Relaxed structures: I4/m Ti4O5(101) on Fd-3m Si(111)

2 cells of Ti4O5(101) on 4 of Si(111), with [010] along [1-21]; the film is strained by +0.9% and −1.3% in the plane and −0.1% along its normal. The learned potential PET-MAD placed the film on the substrate, for up to three pairs of terminations. DFT then relaxed up to 6 Å on each side of the interface, with the rest of the substrate held and the rest of the film rigid, and the same atoms of each slab alone.

The interface (4 H, 40 O, 64 Si and 32 Ti atoms), relaxed in r2SCAN+rVV10:
140
Lattice="0 6.6516 0 -7.6806 0 0 0 0 53.76" pbc="T T F"
H -7.669 0.006 7.278
H -3.829 0.006 7.278
H -5.749 3.332 7.278
H -1.909 3.332 7.278
Si -7.672 0.004 8.772
Si -3.832 0.004 8.772
Si -5.752 3.33 8.772
Si -1.912 3.33 8.772
Si -5.753 1.111 9.528
Si -1.913 1.111 9.528
Si -7.673 4.437 9.528
Si -3.833 4.437 9.528
Si -5.751 1.112 11.877
Si -1.911 1.112 11.877
Si -7.671 4.438 11.877
Si -3.831 4.438 11.877
Si -7.671 2.22 12.657
Si -3.831 2.22 12.657
Si -5.751 5.546 12.657
Si -1.911 5.546 12.657
Si -3.84 2.217 15.003
Si 0 2.217 15.003
Si -5.76 5.543 15.003
Si -1.92 5.543 15.003
Si -3.84 0 15.787
Si 0 0 15.787
Si -5.76 3.326 15.787
Si -1.92 3.326 15.787
Si -3.84 0 18.139
Si 0 0 18.139
Si -5.76 3.326 18.139
Si -1.92 3.326 18.139
Si -5.76 1.109 18.923
Si -1.92 1.109 18.923
Si -3.84 4.434 18.923
Si 0 4.434 18.923
Si -5.76 1.109 21.275
Si -1.92 1.109 21.275
Si -3.84 4.434 21.275
Si 0 4.434 21.275
Si -3.84 2.217 22.059
Si 0 2.217 22.059
Si -5.76 5.543 22.059
Si -1.92 5.543 22.059
Si -3.84 2.217 24.41
Si 0 2.217 24.41
Si -5.76 5.543 24.41
Si -1.92 5.543 24.41
Si -3.84 0 25.194
Si 0 0 25.194
Si -5.76 3.326 25.194
Si -1.92 3.326 25.194
Si -3.891 0.005 27.536
Si -1.89 3.321 27.548
Si -0.025 0.022 27.559
Si -5.73 3.324 27.56
Si -1.993 1.097 28.313
Si -3.792 4.449 28.327
Si -7.644 4.451 28.297
Si -5.786 1.122 28.391
Si -7.494 4.489 30.617
Si -2.044 1.111 30.661
Si -3.614 4.535 30.667
Si -5.801 1.151 30.768
Si -0.189 2.305 31.309
Si -5.614 5.553 31.581
Si -3.918 2.325 31.659
Si -1.535 5.646 31.658
Ti -3.483 4.553 33.2
Ti -7.321 1.028 33.388
Ti -2.433 1.799 33.748
O -6.717 3.063 33.818
O -3.059 6.483 33.788
Ti -6.233 5.145 34.052
O -1.902 3.697 34.245
O -5.722 0.478 34.364
Ti -1.33 5.636 34.405
Ti -5.025 2.432 34.543
O -0.821 0.988 34.961
O -4.487 4.317 34.988
Ti -0.389 2.981 35.27
Ti -4.233 6.309 35.33
O -3.524 1.649 35.705
O -7.463 4.956 35.71
O -6.286 2.507 36.34
O -2.441 5.825 36.328
Ti -1.777 1.126 36.699
Ti -5.64 4.46 36.666
O -1.322 3.125 37.153
O -5.151 6.449 37.181
Ti -4.654 1.862 37.503
Ti -0.856 5.172 37.477
O -0.219 0.393 37.772
O -4.078 3.742 37.788
Ti -7.318 2.268 38.078
Ti -3.47 5.587 38.087
O -2.952 0.973 38.399
O -6.822 4.312 38.389
Ti -2.554 2.963 38.894
Ti -6.395 6.288 38.894
O -5.749 1.657 39.227
O -1.909 4.983 39.227
O -0.728 2.535 39.867
O -4.568 5.861 39.867
Ti -3.918 1.232 40.203
Ti -0.078 4.558 40.203
O -3.549 3.217 40.68
O -7.389 6.543 40.68
Ti -6.766 1.871 41.029
Ti -2.926 5.197 41.029
O -2.406 0.434 41.303
O -6.247 3.76 41.303
Ti -1.899 2.333 41.573
Ti -5.739 5.658 41.573
O -5.108 0.965 41.917
O -1.267 4.29 41.917
Ti -4.732 2.943 42.314
Ti -0.892 6.269 42.314
O -0.268 1.671 42.696
O -4.108 4.997 42.696
O -2.978 2.525 43.383
O -6.818 5.851 43.383
Ti -6.178 1.182 43.694
Ti -2.338 4.508 43.694
O -5.647 3.175 44.106
O -1.806 6.501 44.106
Ti -1.309 1.922 44.437
Ti -5.149 5.247 44.437
O -4.591 0.492 44.799
O -0.751 3.818 44.799
O -7.399 1.094 45.389
Ti -4.085 2.452 45.379
O -3.559 4.42 45.389
Ti -0.244 5.778 45.379
Ti -6.798 3.026 45.648
Ti -2.958 6.352 45.648
O -2.478 1.686 45.965
O -6.318 5.012 45.965
O -5.294 2.522 46.664
O -1.454 5.848 46.664

The strained slab of I4/m Ti4O5(101) alone (40 O and 32 Ti atoms), relaxed in r2SCAN+rVV10:
72
Lattice="0 6.6516 0 -7.6806 0 0 0 0 26.88" pbc="T T F"
O -6.809 3.107 6.82
O -2.969 6.433 6.82
Ti -7.265 1.151 6.851
Ti -3.425 4.477 6.851
Ti -2.458 1.624 7.245
Ti -6.298 4.95 7.245
O -5.68 0.316 7.544
O -1.84 3.642 7.544
Ti -5.179 2.311 7.924
Ti -1.339 5.637 7.924
O -0.747 0.974 8.397
O -4.587 4.3 8.397
Ti -0.274 2.965 8.573
Ti -4.114 6.29 8.574
O -3.505 1.599 9.03
O -7.345 4.925 9.03
O -6.241 2.496 9.702
O -2.401 5.822 9.702
Ti -1.743 1.142 10.083
Ti -5.583 4.468 10.082
O -1.298 3.123 10.464
O -5.139 6.449 10.464
Ti -4.619 1.806 10.814
Ti -0.779 5.132 10.814
O -0.186 0.371 11.12
O -4.027 3.697 11.12
Ti -7.317 2.259 11.42
Ti -3.477 5.585 11.42
O -2.921 0.965 11.743
O -6.761 4.29 11.743
Ti -2.521 2.944 12.223
Ti -6.362 6.27 12.223
O -5.716 1.639 12.556
O -1.876 4.965 12.556
O -0.695 2.516 13.196
O -4.535 5.842 13.196
Ti -3.885 1.213 13.532
Ti -0.045 4.539 13.532
O -3.516 3.199 14.009
O -7.356 6.524 14.009
Ti -6.733 1.853 14.358
Ti -2.893 5.178 14.358
O -2.373 0.415 14.633
O -6.214 3.741 14.633
Ti -1.866 2.314 14.902
Ti -5.707 5.639 14.902
O -5.075 0.946 15.246
O -1.234 4.272 15.246
Ti -4.699 2.924 15.643
Ti -0.859 6.25 15.643
O -0.235 1.652 16.026
O -4.075 4.978 16.026
O -2.945 2.507 16.712
O -6.785 5.832 16.712
Ti -6.145 1.163 17.023
Ti -2.305 4.489 17.023
O -5.614 3.156 17.435
O -1.773 6.482 17.435
Ti -1.276 1.903 17.767
Ti -5.116 5.229 17.767
O -4.558 0.473 18.128
O -0.718 3.799 18.128
O -7.366 1.075 18.718
Ti -4.052 2.433 18.708
O -3.526 4.401 18.718
Ti -0.211 5.759 18.708
Ti -6.765 3.007 18.977
Ti -2.925 6.333 18.977
O -2.445 1.667 19.294
O -6.285 4.993 19.294
O -5.261 2.503 19.993
O -1.421 5.829 19.993

The interface (4 H, 40 O, 64 Si and 32 Ti atoms), relaxed in r2SCAN+rVV10:
140
Lattice="0 6.6516 0 -7.6806 0 0 0 0 53.76" pbc="T T F"
H -7.669 0.006 7.387
H -3.829 0.006 7.387
H -5.749 3.332 7.387
H -1.909 3.332 7.387
Si -7.672 0.004 8.881
Si -3.832 0.004 8.881
Si -5.752 3.33 8.881
Si -1.912 3.33 8.881
Si -5.753 1.111 9.637
Si -1.913 1.111 9.637
Si -7.673 4.437 9.637
Si -3.833 4.437 9.637
Si -5.751 1.112 11.986
Si -1.911 1.112 11.986
Si -7.671 4.438 11.986
Si -3.831 4.438 11.986
Si -7.671 2.22 12.766
Si -3.831 2.22 12.766
Si -5.751 5.546 12.766
Si -1.911 5.546 12.766
Si -3.84 2.217 15.113
Si 0 2.217 15.113
Si -5.76 5.543 15.113
Si -1.92 5.543 15.113
Si -3.84 0 15.896
Si 0 0 15.896
Si -5.76 3.326 15.896
Si -1.92 3.326 15.896
Si -3.84 0 18.248
Si 0 0 18.248
Si -5.76 3.326 18.248
Si -1.92 3.326 18.248
Si -5.76 1.109 19.032
Si -1.92 1.109 19.032
Si -3.84 4.434 19.032
Si 0 4.434 19.032
Si -5.76 1.109 21.384
Si -1.92 1.109 21.384
Si -3.84 4.434 21.384
Si 0 4.434 21.384
Si -3.84 2.217 22.168
Si 0 2.217 22.168
Si -5.76 5.543 22.168
Si -1.92 5.543 22.168
Si -3.84 2.217 24.519
Si 0 2.217 24.519
Si -5.76 5.543 24.519
Si -1.92 5.543 24.519
Si -3.84 0 25.303
Si 0 0 25.303
Si -5.76 3.326 25.303
Si -1.92 3.326 25.303
Si -1.948 3.353 27.647
Si -3.846 6.632 27.648
Si -7.645 0.008 27.658
Si -5.768 3.33 27.688
Si -1.92 1.114 28.315
Si -0.035 4.444 28.443
Si -5.718 1.114 28.482
Si -3.855 4.442 28.525
Si -1.824 1.128 30.623
Si -5.612 1.091 30.836
Si -0.085 4.362 30.793
Si -3.901 4.4 30.942
Si -7.58 2.134 31.524
Si -1.965 5.628 31.539
Si -5.94 5.548 31.627
Si -3.635 2.161 31.727
O -1.821 6.071 33.227
Ti -1.274 1.56 33.603
O -5.676 2.944 33.564
Ti -5.084 4.828 33.898
O -0.719 3.473 34.139
O -4.503 0.137 34.167
Ti -0.187 5.447 34.325
Ti -4.016 2.118 34.367
O -7.4 0.707 34.665
O -3.461 4.075 34.709
Ti -6.779 2.559 34.996
Ti -2.857 5.986 35.047
O -2.29 1.314 35.37
O -6.218 4.671 35.451
Ti -5.826 0.052 35.736
Ti -1.954 3.335 35.74
O -5.16 2.006 36.17
O -1.262 5.313 36.169
O -0.189 2.859 36.783
O -4.038 6.17 36.769
Ti -3.351 1.504 37.074
Ti -7.192 4.855 37.138
O -6.781 0.185 37.601
O -2.925 3.49 37.59
Ti -6.258 2.196 37.931
Ti -2.413 5.53 37.93
O -1.833 0.768 38.206
O -5.664 4.091 38.215
Ti -1.251 2.636 38.525
Ti -5.09 5.975 38.525
O -4.542 1.339 38.84
O -0.701 4.664 38.84
Ti -4.17 3.321 39.319
Ti -0.33 6.647 39.319
O -7.365 2.016 39.651
O -3.525 5.342 39.651
O -2.344 2.893 40.291
O -6.184 6.219 40.291
Ti -5.534 1.591 40.627
Ti -1.694 4.916 40.627
O -1.325 0.25 41.105
O -5.165 3.576 41.105
Ti -0.701 2.23 41.454
Ti -4.541 5.556 41.454
O -4.029 0.8 41.701
O -0.188 4.126 41.701
Ti -3.499 2.687 42.001
Ti -7.34 6.013 42.001
O -6.752 1.335 42.375
O -2.912 4.661 42.375
Ti -6.344 3.314 42.713
Ti -2.504 6.64 42.713
O -1.867 2.005 43.126
O -5.707 5.331 43.126
O -4.575 2.845 43.809
O -0.734 6.171 43.809
Ti -0.129 1.518 44.225
Ti -3.969 4.844 44.225
O -3.426 0.195 44.456
O -7.266 3.521 44.456
Ti -2.886 2.182 44.952
Ti -6.726 5.508 44.952
O -6.216 0.78 45.251
O -2.376 4.105 45.251
Ti -5.578 2.712 45.589
Ti -1.738 6.037 45.589
O -1.31 1.325 45.951
Ti -0.734 3.268 45.999
O -5.15 4.651 45.951
Ti -4.574 6.594 45.999
O -4.116 1.891 46.486
O -0.276 5.217 46.486

The strained slab of I4/m Ti4O5(101) alone (40 O and 32 Ti atoms), relaxed in r2SCAN+rVV10:
72
Lattice="0 6.6516 0 -7.6806 0 0 0 0 26.88" pbc="T T F"
O -5.642 2.918 6.9
O -1.801 6.243 6.9
O -4.608 0.142 7.415
Ti -1.282 1.527 7.392
O -0.768 3.468 7.415
Ti -5.122 4.852 7.392
Ti -4.206 2.034 7.797
Ti -0.366 5.36 7.797
O -7.377 0.669 8.182
O -3.537 3.995 8.182
Ti -6.832 2.63 8.461
Ti -2.992 5.956 8.461
O -2.426 1.365 8.935
O -6.266 4.691 8.935
Ti -5.767 0.055 9.189
Ti -1.927 3.38 9.189
O -5.138 1.996 9.638
O -1.298 5.321 9.638
O -0.204 2.859 10.254
O -4.044 6.185 10.253
Ti -3.366 1.528 10.656
Ti -7.207 4.854 10.656
O -6.811 0.177 11.047
O -2.97 3.503 11.047
Ti -6.269 2.171 11.389
Ti -2.428 5.497 11.39
O -1.837 0.745 11.691
O -5.677 4.071 11.691
Ti -1.299 2.647 11.982
Ti -5.139 5.973 11.982
O -4.558 1.328 12.309
O -0.718 4.654 12.309
Ti -4.187 3.31 12.788
Ti -0.347 6.636 12.788
O -7.382 2.005 13.121
O -3.542 5.331 13.121
O -2.361 2.882 13.761
O -6.201 6.208 13.761
Ti -5.551 1.58 14.097
Ti -1.711 4.905 14.097
O -1.342 0.239 14.574
O -5.182 3.565 14.574
Ti -0.718 2.219 14.923
Ti -4.558 5.545 14.923
O -4.045 0.789 15.171
O -0.205 4.115 15.171
Ti -3.516 2.676 15.47
Ti -7.357 6.002 15.47
O -6.769 1.325 15.845
O -2.929 4.65 15.845
Ti -6.361 3.304 16.182
Ti -2.521 6.629 16.182
O -1.884 1.995 16.596
O -5.724 5.32 16.596
O -4.592 2.834 17.278
O -0.751 6.16 17.278
Ti -0.146 1.507 17.694
Ti -3.986 4.833 17.694
O -3.443 0.184 17.925
O -7.283 3.51 17.925
Ti -2.903 2.171 18.421
Ti -6.743 5.497 18.421
O -6.233 0.769 18.721
O -2.393 4.095 18.721
Ti -5.595 2.701 19.058
Ti -1.755 6.027 19.058
O -1.327 1.315 19.42
O -5.167 4.64 19.42
Ti -0.751 3.258 19.468
Ti -4.591 6.583 19.468
O -4.133 1.88 19.955
O -0.293 5.206 19.955

The interface (4 H, 40 O, 64 Si and 32 Ti atoms), relaxed in r2SCAN+rVV10:
140
Lattice="0 6.6516 0 -7.6806 0 0 0 0 53.76" pbc="T T F"
H -7.669 0.006 7.442
H -3.829 0.006 7.442
H -5.749 3.332 7.442
H -1.909 3.332 7.442
Si -7.672 0.004 8.936
Si -3.832 0.004 8.936
Si -5.752 3.33 8.936
Si -1.912 3.33 8.936
Si -5.753 1.111 9.692
Si -1.913 1.111 9.692
Si -7.673 4.437 9.692
Si -3.833 4.437 9.692
Si -5.751 1.112 12.041
Si -1.911 1.112 12.041
Si -7.671 4.438 12.041
Si -3.831 4.438 12.041
Si -7.671 2.22 12.821
Si -3.831 2.22 12.821
Si -5.751 5.546 12.821
Si -1.911 5.546 12.821
Si -3.84 2.217 15.168
Si 0 2.217 15.168
Si -5.76 5.543 15.168
Si -1.92 5.543 15.168
Si -3.84 0 15.951
Si 0 0 15.951
Si -5.76 3.326 15.951
Si -1.92 3.326 15.951
Si -3.84 0 18.303
Si 0 0 18.303
Si -5.76 3.326 18.303
Si -1.92 3.326 18.303
Si -5.76 1.109 19.087
Si -1.92 1.109 19.087
Si -3.84 4.434 19.087
Si 0 4.434 19.087
Si -5.76 1.109 21.439
Si -1.92 1.109 21.439
Si -3.84 4.434 21.439
Si 0 4.434 21.439
Si -3.84 2.217 22.223
Si 0 2.217 22.223
Si -5.76 5.543 22.223
Si -1.92 5.543 22.223
Si -3.84 2.217 24.574
Si 0 2.217 24.574
Si -5.76 5.543 24.574
Si -1.92 5.543 24.574
Si -3.84 0 25.358
Si 0 0 25.358
Si -5.76 3.326 25.358
Si -1.92 3.326 25.358
Si -7.627 0.002 27.697
Si -1.97 3.345 27.705
Si -3.852 6.645 27.704
Si -5.768 3.346 27.753
Si -1.899 1.088 28.345
Si -0.058 4.438 28.484
Si -5.721 1.135 28.551
Si -3.857 4.474 28.614
Si -1.756 1.123 30.631
Si -0.124 4.362 30.827
Si -5.669 1.184 30.924
Si -3.833 4.515 31.07
Si -5.952 5.577 31.518
Si -3.581 2.214 31.566
Si -7.646 2.178 31.709
Si -1.866 5.718 31.763
O -2.932 2.124 33.122
O -6.408 5.515 33.133
O -1.659 6.14 33.448
O -5.473 2.948 33.939
Ti -1.167 1.613 33.999
Ti -4.996 4.85 34.283
O -0.573 3.491 34.517
O -4.358 0.146 34.557
Ti -0.028 5.502 34.697
Ti -3.832 2.182 34.849
O -7.233 0.771 35.011
O -3.323 4.194 35.076
Ti -6.63 2.599 35.376
Ti -2.655 6.086 35.361
O -2.103 1.316 35.798
O -6.101 4.682 35.842
Ti -5.678 0.066 36.111
Ti -1.824 3.328 36.093
O -5.033 2.035 36.547
O -1.156 5.338 36.521
O -3.882 6.208 37.145
O -0.055 2.886 37.168
Ti -3.229 1.522 37.473
Ti -7.071 4.876 37.531
O -2.811 3.53 37.946
O -6.676 0.229 37.957
Ti -6.11 2.21 38.316
Ti -2.268 5.557 38.312
O -1.698 0.785 38.6
O -5.528 4.104 38.596
Ti -1.178 2.679 38.869
Ti -5.018 6.005 38.869
O -4.394 1.337 39.221
O -0.553 4.663 39.221
Ti -4.022 3.32 39.7
Ti -0.182 6.646 39.7
O -7.217 2.015 40.032
O -3.377 5.341 40.032
O -2.196 2.892 40.672
O -6.036 6.218 40.672
Ti -5.386 1.589 41.008
Ti -1.546 4.915 41.008
O -1.177 0.249 41.485
O -5.017 3.575 41.485
Ti -0.564 2.248 41.814
Ti -4.404 5.574 41.814
O -3.874 0.808 42.075
O -0.034 4.134 42.075
Ti -3.341 2.696 42.391
Ti -7.181 6.021 42.391
O -6.618 1.365 42.762
O -2.778 4.691 42.762
Ti -2.347 0.014 43.098
Ti -6.188 3.34 43.098
O -1.707 2.01 43.501
O -5.547 5.336 43.501
O -4.423 2.847 44.171
O -0.583 6.172 44.171
Ti -7.663 1.521 44.625
Ti -3.823 4.847 44.625
O -3.347 0.194 44.805
O -7.187 3.52 44.805
Ti -2.829 2.131 45.36
Ti -6.669 5.456 45.36
O -6.105 0.789 45.663
O -2.265 4.115 45.663
Ti -5.392 2.776 45.937
Ti -1.551 6.102 45.937
Ti -4.481 0.043 46.355
O -1.18 1.391 46.368
Ti -0.64 3.369 46.355
O -5.021 4.717 46.368

The strained slab of I4/m Ti4O5(101) alone (40 O and 32 Ti atoms), relaxed in r2SCAN+rVV10:
72
Lattice="0 6.6516 0 -7.6806 0 0 0 0 26.88" pbc="T T F"
O -2.746 2.095 6.858
O -6.587 5.421 6.858
O -5.583 2.911 7.547
O -1.743 6.237 7.547
Ti -1.193 1.582 7.889
Ti -5.033 4.908 7.889
O -4.509 0.219 8.078
Ti -3.979 2.127 8.092
O -0.669 3.544 8.078
Ti -0.138 5.453 8.091
O -7.283 0.762 8.721
O -3.443 4.088 8.721
Ti -6.756 2.692 9.085
Ti -2.916 6.018 9.085
O -2.407 1.45 9.418
O -6.247 4.777 9.418
Ti -5.7 0.115 9.76
Ti -1.861 3.441 9.76
O -5.042 2.053 10.136
O -1.202 5.378 10.135
O -0.139 2.929 10.831
O -3.979 6.255 10.831
Ti -3.291 1.622 11.215
Ti -7.131 4.947 11.215
O -6.759 0.288 11.59
O -2.919 3.614 11.59
Ti -6.167 2.245 11.898
Ti -2.326 5.571 11.898
O -1.759 0.824 12.218
O -5.599 4.149 12.218
Ti -1.262 2.744 12.503
Ti -5.102 6.069 12.503
O -4.478 1.402 12.855
O -0.638 4.727 12.855
Ti -0.266 0.058 13.334
Ti -4.106 3.384 13.334
O -7.301 2.079 13.667
O -3.461 5.405 13.667
O -2.28 2.956 14.307
O -6.12 6.282 14.307
Ti -5.471 1.653 14.643
Ti -1.63 4.979 14.643
O -1.261 0.313 15.12
O -5.101 3.639 15.12
Ti -0.648 2.312 15.448
Ti -4.489 5.638 15.448
O -3.959 0.872 15.71
O -0.118 4.198 15.71
Ti -3.425 2.76 16.026
Ti -7.265 6.086 16.026
O -6.702 1.429 16.396
O -2.862 4.755 16.396
Ti -2.432 0.079 16.732
Ti -6.272 3.404 16.732
O -1.791 2.074 17.136
O -5.631 5.4 17.136
O -4.507 2.911 17.805
O -0.667 6.237 17.805
Ti -0.067 1.585 18.26
Ti -3.907 4.911 18.26
O -3.431 0.259 18.44
O -7.271 3.584 18.44
Ti -2.913 2.195 18.995
Ti -6.753 5.521 18.995
O -6.189 0.853 19.298
O -2.349 4.179 19.298
Ti -5.476 2.841 19.571
Ti -1.636 6.167 19.571
Ti -4.565 0.107 19.99
O -1.264 1.456 20.003
Ti -0.725 3.433 19.99
O -5.105 4.781 20.003
